Relaxed crystal structures

GaSI7 (Pc), relaxed in HSEsol:
{"group": "Pc", "cell": {"a": 8.027, "b": 7.132, "c": 13.663, "beta": 101.28}, "sites": [["Ga", "2a", 0, -0.0108, 0], ["S", "2a", 0.3898, 0.4159, 0.6541], ["I", "2a", 0.0151, 0.1499, 0.6695], ["I", "2a", 0.2839, 0.066, 0.4453], ["I", "2a", 0.3151, 0.3656, 0.2767], ["I", "2a", 0.5544, 0.1665, 0.7567], ["I", "2a", 0.622, 0.4384, 0.0876], ["I", "2a", 0.7574, 0.1583, 0.3727], ["I", "2a", 0.9504, 0.3437, -0.0025]]}

Hg3Ga2S2Cl4 (C2/m), relaxed in HSEsol:
{"group": "C2/m", "cell": {"a": 10.453, "b": 10.843, "c": 5.182, "beta": 95.28}, "sites": [["Hg", "2d", 0, 0.5, 0.5], ["Hg", "4i", 0.3108, 0, 0.1354], ["Ga", "4g", 0, 0.139, 0], ["S", "4i", 0.1223, 0, 0.7991], ["Cl", "8j", 0.1255, 0.255, 0.2543]]}

Hg2GaSCl2 (C2/m), relaxed in HSEsol:
{"group": "C2/m", "cell": {"a": 10.261, "b": 11.169, "c": 6.91, "beta": 105.93}, "sites": [["Hg", "4i", 0.433, 0, 0.6362], ["Hg", "4i", 0.2987, 0, 0.9102], ["Ga", "4g", 0, 0.1344, 0], ["S", "4i", 0.1605, 0, 0.1637], ["Cl", "8j", 0.0772, 0.2453, 0.7976]]}

AgHg2GaSCl3 (P-1), relaxed in HSEsol:
{"group": "P-1", "cell": {"a": 5.876, "b": 6.714, "c": 11.07, "alpha": 89.5, "beta": 94.36, "gamma": 109.27}, "sites": [["Ag", "2i", 0.2993, 0.8342, 0.0481], ["Hg", "2i", 0.9547, 0.111, 0.3081], ["Hg", "2i", 0.3147, 0.038, 0.4398], ["Ga", "2i", 0.6388, 0.4849, 0.2139], ["S", "2i", 0.6154, 0.1577, 0.1689], ["Cl", "2i", 0.8324, 0.7312, 0.0874], ["Cl", "2i", 0.291, 0.5459, 0.2108], ["Cl", "2i", 0.7977, 0.5605, 0.3983]]}

Ag2Hg3Ga2S2Cl6 (P-1), relaxed in HSEsol:
{"group": "P-1", "cell": {"a": 6.284, "b": 7.107, "c": 10.409, "alpha": 85.56, "beta": 87.55, "gamma": 118.36}, "sites": [["Ag", "2i", 0.79, 0.7919, 0.0372], ["Hg", "2i", 0.2458, 0.0796, 0.3355], ["Hg", "1f", 0.5, 0, 0.5], ["Ga", "2i", 0.0963, 0.4722, 0.2176], ["S", "2i", 0.9945, 0.1374, 0.1794], ["Cl", "2i", 0.346, 0.7266, 0.066], ["Cl", "2i", 0.7894, 0.542, 0.2355], ["Cl", "2i", 0.264, 0.5234, 0.3993]]}

Hg3CdGa2S2Cl6 (P-1), relaxed in HSEsol:
{"group": "P-1", "cell": {"a": 6.686, "b": 7.198, "c": 9.806, "alpha": 78.16, "beta": 85.49, "gamma": 124.78}, "sites": [["Cd", "1a", 0, 0, 0], ["Hg", "2i", 0.2089, 0.0358, 0.3544], ["Hg", "1f", 0.5, 0, 0.5], ["Ga", "2i", 0.1746, 0.4894, 0.1958], ["S", "2i", 0.9429, 0.1013, 0.2196], ["Cl", "2i", 0.4851, 0.7398, 0.0047], ["Cl", "2i", 0.9305, 0.6053, 0.1981], ["Cl", "2i", 0.3166, 0.5273, 0.3882]]}

Cu2Hg3Ga2S2Cl6 (P-1), relaxed in HSEsol:
{"group": "P-1", "cell": {"a": 6.409, "b": 6.608, "c": 11.564, "alpha": 83.1, "beta": 89.92, "gamma": 120.68}, "sites": [["Cu", "2i", 0.8071, 0.822, 0.0671], ["Hg", "2i", 0.3261, 0.0658, 0.3056], ["Hg", "1f", 0.5, 0, 0.5], ["Ga", "2i", 0.1099, 0.4305, 0.1924], ["S", "2i", 1.1323, 0.1358, 0.1325], ["Cl", "2i", 0.4404, 0.7822, 0.1341], ["Cl", "2i", 0.7973, 0.46, 0.1326], ["Cl", "2i", 0.083, 0.3938, 0.3825]]}

AuGaS2 (Ibam), relaxed in HSEsol:
{"group": "Ibam", "cell": {"a": 6.41, "b": 8.983, "c": 6.084}, "sites": [["Ga", "4a", 0, 0, 0.25], ["Au", "4d", 0.5, 0, 0], ["S", "8j", 0.1916, 0.1336, 0]]}

Cu2Hg3Ga2S2Cl6 (P-1), relaxed in HSEsol:
{"group": "P-1", "cell": {"a": 6.36, "b": 6.487, "c": 12.403, "alpha": 82.82, "beta": 103.64, "gamma": 119.45}, "sites": [["Cu", "2i", 0.0809, 0.1946, 0.1377], ["Hg", "2i", 0.6994, 0.4989, 0.3168], ["Hg", "1g", 0, 0.5, 0.5], ["Ga", "2i", 0.4136, 0.8251, 0.1956], ["S", "2i", 0.4277, 0.5209, 0.1444], ["Cl", "2i", 0.7109, 0.1625, 0.1383], ["Cl", "2i", 0.0643, 0.8376, 0.1221], ["Cl", "2i", 0.4764, 0.8734, 0.3735]]}

Cu2Hg3Ga2S2Cl6 (C2/c), relaxed in HSEsol:
{"group": "C2/c", "cell": {"a": 6.36, "b": 11.38, "c": 22.816, "beta": 87.72}, "sites": [["Cu", "8f", 0.8908, 0.922, 0.0313], ["Hg", "8f", 0.2868, 0.0765, 0.1547], ["Hg", "4e", 0, 0.5813, 0.25], ["Ga", "8f", 0.88, 0.2424, 0.0954], ["S", "8f", 0.0562, 0.0821, 0.069], ["Cl", "8f", 0.0389, 0.408, 0.0665], ["Cl", "8f", 0.5563, 0.2471, 0.0635], ["Cl", "8f", 0.8447, 0.2597, 0.1903]]}
